Relaxed surfaces of KNb8O14 (Pbam)

Miller indices refer to the conventional cell with roughly a = 9.4 Å, b = 10.3 Å, c = 6.0 Å. A slab's termination, or an adsorbate's site, needn't be the most stable one. Unless it was free, the lattice is the bulk crystal's, which may come from another functional.

A (110) slab (4 K, 32 Nb and 56 O atoms, net moment 2.4 μB), relaxed in r2SCAN with the first 70 atoms held:
92
Lattice="5.9131 0 0 0 13.8939 0 0 0 29.0649" pbc="T T F"
O 2.957 5.331 5.636
K 0 13.492 6.415
K 0 6.554 6.505
O 2.957 13.121 6.556
O 2.957 2.462 6.995
Nb 2.957 4.363 7.103
O 0 2.094 7.173
O 1.353 8.562 7.717
O 4.56 8.562 7.717
Nb 0 9.936 7.958
O 1.395 4.447 8.176
O 4.518 4.447 8.176
O 1.469 11.391 8.29
O 4.444 11.391 8.29
Nb 2.957 12.772 8.286
Nb 1.37 2.243 8.554
Nb 4.543 2.243 8.554
O 1.482 0.228 8.833
O 4.431 0.228 8.833
O 0 6.642 9.335
O 2.957 6.639 9.616
Nb 1.383 8.07 9.64
Nb 4.53 8.07 9.64
Nb 0 4.527 9.672
O 2.957 2.497 9.988
O 2.957 9.444 9.988
Nb 0 0.466 10.305
Nb 1.383 10.818 10.336
Nb 4.53 10.818 10.336
O 2.957 12.248 10.36
O 0 12.237 10.66
O 1.504 4.776 11.123
O 4.409 4.776 11.123
Nb 1.383 2.715 11.389
Nb 4.53 2.715 11.389
Nb 2.957 6.153 11.545
O 1.48 7.496 11.69
O 4.433 7.496 11.69
O 1.48 0.619 11.767
O 4.433 0.619 11.767
Nb 0 8.938 11.98
O 1.504 10.36 12.364
O 4.409 10.36 12.364
O 2.957 2.604 12.815
O 0 2.904 12.833
Nb 2.957 0.638 13.119
K 0 5.644 13.446
O 2.957 5.644 13.446
K 0 12.591 13.446
O 2.957 12.591 13.446
Nb 2.957 10.651 13.774
O 0 8.385 14.06
O 2.957 8.685 14.078
O 1.504 0.929 14.529
O 4.409 0.929 14.529
Nb 0 2.351 14.913
O 1.48 10.669 15.125
O 4.433 10.669 15.125
O 1.48 3.793 15.202
O 4.433 3.793 15.202
Nb 2.957 5.136 15.347
Nb 1.383 8.574 15.504
Nb 4.53 8.574 15.504
O 1.504 6.513 15.77
O 4.409 6.513 15.77
O 0 12.946 16.233
O 2.957 12.935 16.532
Nb 1.383 0.471 16.556
Nb 4.53 0.471 16.556
Nb 0 10.823 16.588
O 2.957 1.83 16.906
O 2.957 8.743 16.939
Nb 0 6.731 17.167
O 2.957 4.67 17.332
Nb 1.438 3.232 17.366
Nb 4.476 3.232 17.366
O 0 4.621 17.51
O 1.548 11.033 18.099
O 4.365 11.033 18.099
Nb 1.355 9.031 18.347
Nb 4.559 9.031 18.347
Nb 2.957 12.451 18.291
O 1.405 6.802 18.676
O 4.508 6.802 18.676
O 1.518 13.733 18.672
O 4.395 13.733 18.672
Nb 0 1.251 18.883
O 1.357 2.678 19.165
O 4.556 2.678 19.165
Nb 2.957 6.932 19.68
O 0 9.098 19.719
O 2.957 8.759 19.936

A (110) slab (4 K, 32 Nb and 56 O atoms, net moment 2.3 μB), relaxed in r2SCAN with the first 68 atoms held:
92
Lattice="5.9131 0 0 0 13.8939 0 0 0 29.0649" pbc="T T F"
O 2.957 8.771 6.628
Nb 2.957 6.944 6.883
O 0 9.107 6.851
O 1.357 2.68 7.401
O 4.557 2.68 7.401
Nb 0 1.253 7.684
O 1.408 6.81 7.891
O 4.506 6.81 7.891
O 1.519 13.737 7.894
O 4.394 13.737 7.894
Nb 1.355 9.035 8.223
Nb 4.558 9.035 8.223
Nb 2.957 12.452 8.274
O 1.545 11.038 8.467
O 4.368 11.038 8.467
O 0 4.626 9.053
Nb 1.437 3.236 9.198
Nb 4.476 3.236 9.198
O 2.957 4.674 9.231
Nb 0 6.736 9.398
O 2.957 1.845 9.66
O 2.957 8.792 9.66
Nb 1.383 0.471 10.009
Nb 4.53 0.471 10.009
Nb 0 10.823 9.977
O 2.957 12.935 10.033
O 0 12.946 10.332
O 1.504 6.513 10.795
O 4.409 6.513 10.795
Nb 1.383 8.574 11.061
Nb 4.53 8.574 11.061
Nb 2.957 5.136 11.217
O 1.48 3.793 11.362
O 4.433 3.793 11.362
O 1.48 10.669 11.439
O 4.433 10.669 11.439
Nb 0 2.351 11.652
O 1.504 0.929 12.036
O 4.409 0.929 12.036
O 0 8.385 12.505
O 2.957 8.685 12.487
Nb 2.957 10.651 12.791
K 0 5.644 13.119
O 2.957 5.644 13.119
K 0 12.591 13.119
O 2.957 12.591 13.119
Nb 2.957 0.638 13.446
O 2.957 2.604 13.75
O 0 2.904 13.732
O 1.504 10.36 14.201
O 4.409 10.36 14.201
Nb 0 8.938 14.585
O 1.48 0.619 14.798
O 4.433 0.619 14.798
O 1.48 7.496 14.875
O 4.433 7.496 14.875
Nb 2.957 6.153 15.02
Nb 1.383 2.715 15.176
Nb 4.53 2.715 15.176
O 1.504 4.776 15.442
O 4.409 4.776 15.442
O 0 12.237 15.905
Nb 1.383 10.818 16.228
Nb 4.53 10.818 16.228
O 2.957 12.248 16.205
Nb 0 0.466 16.26
O 2.957 2.497 16.577
O 2.957 9.444 16.577
Nb 0 4.536 16.836
O 2.957 6.629 17.003
Nb 1.421 8.063 16.979
Nb 4.492 8.063 16.979
O 0 6.657 17.231
O 1.481 0.237 17.735
O 4.432 0.237 17.735
Nb 1.367 2.256 18.002
Nb 4.546 2.256 18.002
O 1.471 11.399 18.279
O 4.442 11.399 18.279
Nb 2.957 12.786 18.278
O 1.386 4.457 18.356
O 4.527 4.457 18.356
Nb 0 9.967 18.59
O 1.349 8.558 18.867
O 4.564 8.558 18.867
O 0 2.115 19.386
Nb 2.957 4.4 19.414
O 2.957 2.5 19.552
O 2.957 13.138 20.007
K 0 6.544 20.077
K 0 13.513 20.155
O 2.957 5.383 20.872

A (110) slab with CO added as an adsorbate (1 C, 4 K, 32 Nb and 57 O atoms, net moment 2.6 μB), relaxed in r2SCAN with the first 70 atoms held:
94
Lattice="5.9131 0 0 0 13.8939 0 0 0 29.0649" pbc="T T F"
O 2.957 5.331 5.636
K 0 13.492 6.415
K 0 6.554 6.505
O 2.957 13.121 6.556
O 2.957 2.462 6.995
Nb 2.957 4.363 7.103
O 0 2.094 7.173
O 1.353 8.562 7.717
O 4.56 8.562 7.717
Nb 0 9.936 7.958
O 1.395 4.447 8.176
O 4.518 4.447 8.176
O 1.469 11.391 8.29
O 4.444 11.391 8.29
Nb 2.957 12.772 8.286
Nb 1.37 2.243 8.554
Nb 4.543 2.243 8.554
O 1.482 0.228 8.833
O 4.431 0.228 8.833
O 0 6.642 9.335
O 2.957 6.639 9.616
Nb 1.383 8.07 9.64
Nb 4.53 8.07 9.64
Nb 0 4.527 9.672
O 2.957 2.497 9.988
O 2.957 9.444 9.988
Nb 0 0.466 10.305
Nb 1.383 10.818 10.336
Nb 4.53 10.818 10.336
O 2.957 12.248 10.36
O 0 12.237 10.66
O 1.504 4.776 11.123
O 4.409 4.776 11.123
Nb 1.383 2.715 11.389
Nb 4.53 2.715 11.389
Nb 2.957 6.153 11.545
O 1.48 7.496 11.69
O 4.433 7.496 11.69
O 1.48 0.619 11.767
O 4.433 0.619 11.767
Nb 0 8.938 11.98
O 1.504 10.36 12.364
O 4.409 10.36 12.364
O 2.957 2.604 12.815
O 0 2.904 12.833
Nb 2.957 0.638 13.119
K 0 5.644 13.446
O 2.957 5.644 13.446
K 0 12.591 13.446
O 2.957 12.591 13.446
Nb 2.957 10.651 13.774
O 0 8.385 14.06
O 2.957 8.685 14.078
O 1.504 0.929 14.529
O 4.409 0.929 14.529
Nb 0 2.351 14.913
O 1.48 10.669 15.125
O 4.433 10.669 15.125
O 1.48 3.793 15.202
O 4.433 3.793 15.202
Nb 2.957 5.136 15.347
Nb 1.383 8.574 15.504
Nb 4.53 8.574 15.504
O 1.504 6.513 15.77
O 4.409 6.513 15.77
O 0 12.946 16.233
O 2.957 12.935 16.532
Nb 1.383 0.471 16.556
Nb 4.53 0.471 16.556
Nb 0 10.823 16.588
O 2.957 1.831 16.907
O 2.957 8.734 16.936
Nb 0 6.725 17.171
O 2.956 4.672 17.338
Nb 1.438 3.232 17.371
Nb 4.474 3.232 17.371
O 0 4.621 17.515
O 1.552 11.03 18.094
O 4.36 11.03 18.094
Nb 2.956 12.445 18.29
Nb 1.361 9.018 18.351
Nb 4.553 9.018 18.351
O 1.393 6.818 18.665
O 4.52 6.818 18.665
O 1.517 13.731 18.67
O 4.395 13.731 18.67
Nb 0 1.245 18.884
O 1.357 2.673 19.165
O 4.556 2.673 19.165
Nb 2.956 6.852 19.696
O 0 9.13 19.705
O 2.956 8.757 19.85
C 2.952 5.873 21.59
O 2.951 5.342 22.61
